Relaxed surfaces of Cu2ZrSn (P63/mmc)

Miller indices refer to the conventional cell with roughly a = 4.3 Å, c = 8.5 Å. A slab's termination, or an adsorbate's site, needn't be the most stable one. Unless it was free, the lattice is the bulk crystal's, which may come from another functional.

A (11-20) slab (16 Cu, 8 Sn and 8 Zr atoms), relaxed in RPBE:
32
Lattice="7.579 0 0 0 8.5379 0 0 0 21.5636" pbc="T T F"
Sn 0 0 7.064
Sn 0 4.269 7.064
Cu 5.037 0.807 7.506
Cu 5.037 3.462 7.506
Cu 2.542 5.075 7.506
Cu 2.542 7.731 7.506
Zr 2.619 2.134 7.712
Zr 4.96 6.403 7.712
Cu 1.08 0.821 9.488
Cu 1.08 3.448 9.488
Cu 6.499 5.09 9.488
Cu 6.499 7.717 9.488
Sn 3.789 0 9.752
Sn 3.789 4.269 9.752
Zr 6.181 2.134 9.854
Zr 1.398 6.403 9.854
Zr 2.392 2.134 11.71
Zr 5.187 6.403 11.71
Sn 0 0 11.811
Sn 0 4.269 11.811
Cu 4.87 0.821 12.076
Cu 4.87 3.448 12.076
Cu 2.709 5.09 12.076
Cu 2.709 7.717 12.076
Zr 6.408 2.134 13.851
Zr 1.171 6.403 13.851
Cu 1.247 0.807 14.058
Cu 1.247 3.462 14.058
Cu 6.332 5.075 14.058
Cu 6.332 7.731 14.058
Sn 3.789 0 14.5
Sn 3.789 4.269 14.5

A (11-20) slab with H2O added as an adsorbate (16 Cu, 2 H, 1 O, 8 Sn and 8 Zr atoms), relaxed in RPBE with the first 16 atoms held:
35
Lattice="7.579 0 0 0 8.5379 0 0 0 21.5636" pbc="T T F"
Sn 0 0 5.814
Sn 0 4.269 5.814
Cu 5.037 0.807 6.256
Cu 5.037 3.462 6.256
Cu 2.542 5.075 6.256
Cu 2.542 7.731 6.256
Zr 2.619 2.134 6.462
Zr 4.96 6.403 6.462
Cu 1.08 0.821 8.238
Cu 1.08 3.448 8.238
Cu 6.499 5.09 8.238
Cu 6.499 7.717 8.238
Sn 3.789 0 8.502
Sn 3.789 4.269 8.502
Zr 6.181 2.134 8.604
Zr 1.398 6.403 8.604
Zr 2.409 2.134 10.41
Zr 5.158 6.402 10.421
Sn 7.57 4.274 10.555
Sn 7.57 8.531 10.554
Cu 2.692 5.076 10.775
Cu 2.693 7.73 10.775
Cu 4.864 0.823 10.941
Cu 4.863 3.444 10.941
Zr 6.602 2.133 12.631
Zr 1.193 6.404 12.556
Cu 1.418 0.81 12.727
Cu 1.42 3.457 12.727
Cu 6.355 5.086 12.778
Cu 6.353 7.718 12.777
Sn 3.785 4.739 13.272
Sn 3.785 8.063 13.272
O 5.925 2.127 14.848
H 5.366 1.331 14.992
H 5.345 2.908 14.991

A (11-20) slab (16 Cu, 8 Sn and 8 Zr atoms), relaxed in RPBE with the first 16 atoms held:
32
Lattice="7.579 0 0 0 8.5379 0 0 0 21.5636" pbc="T T F"
Sn 0 0 5.814
Sn 0 4.269 5.814
Cu 5.037 0.807 6.256
Cu 5.037 3.462 6.256
Cu 2.542 5.075 6.256
Cu 2.542 7.731 6.256
Zr 2.619 2.134 6.462
Zr 4.96 6.403 6.462
Cu 1.08 0.821 8.238
Cu 1.08 3.448 8.238
Cu 6.499 5.09 8.238
Cu 6.499 7.717 8.238
Sn 3.789 0 8.502
Sn 3.789 4.269 8.502
Zr 6.181 2.134 8.604
Zr 1.398 6.403 8.604
Zr 2.393 2.135 10.438
Zr 5.172 6.404 10.445
Sn 0.005 4.287 10.557
Sn 0.005 8.52 10.558
Cu 2.702 5.084 10.787
Cu 2.702 7.723 10.788
Cu 4.866 0.824 10.883
Cu 4.866 3.445 10.884
Zr 6.563 2.134 12.55
Zr 1.248 6.404 12.607
Cu 1.376 0.803 12.775
Cu 1.374 3.467 12.776
Cu 6.412 5.068 12.818
Cu 6.41 7.736 12.819
Sn 3.84 4.594 13.256
Sn 3.842 8.214 13.255

A (11-20) slab with NH3 added as an adsorbate (16 Cu, 3 H, 1 N, 8 Sn and 8 Zr atoms), relaxed in RPBE with the first 16 atoms held:
36
Lattice="7.579 0 0 0 8.5379 0 0 0 21.5636" pbc="T T F"
Sn 0 0 5.814
Sn 0 4.269 5.814
Cu 5.037 0.807 6.256
Cu 5.037 3.462 6.256
Cu 2.542 5.075 6.256
Cu 2.542 7.731 6.256
Zr 2.619 2.134 6.462
Zr 4.96 6.403 6.462
Cu 1.08 0.821 8.238
Cu 1.08 3.448 8.238
Cu 6.499 5.09 8.238
Cu 6.499 7.717 8.238
Sn 3.789 0 8.502
Sn 3.789 4.269 8.502
Zr 6.181 2.134 8.604
Zr 1.398 6.403 8.604
Zr 2.42 2.134 10.43
Zr 5.176 6.403 10.425
Sn 0.011 0.003 10.555
Sn 0.011 4.266 10.555
Cu 4.89 0.807 10.773
Cu 4.89 3.462 10.773
Cu 2.715 5.096 10.931
Cu 2.715 7.711 10.931
Zr 6.375 2.134 12.562
Cu 6.189 5.072 12.745
Zr 1.002 6.403 12.662
Cu 6.189 7.735 12.745
Cu 1.209 0.818 12.786
Cu 1.209 3.451 12.786
Sn 3.785 0.438 13.251
Sn 3.785 3.831 13.251
N 1.277 6.403 15.045
H 1.772 5.572 15.38
H 1.772 7.235 15.38
H 0.343 6.403 15.465
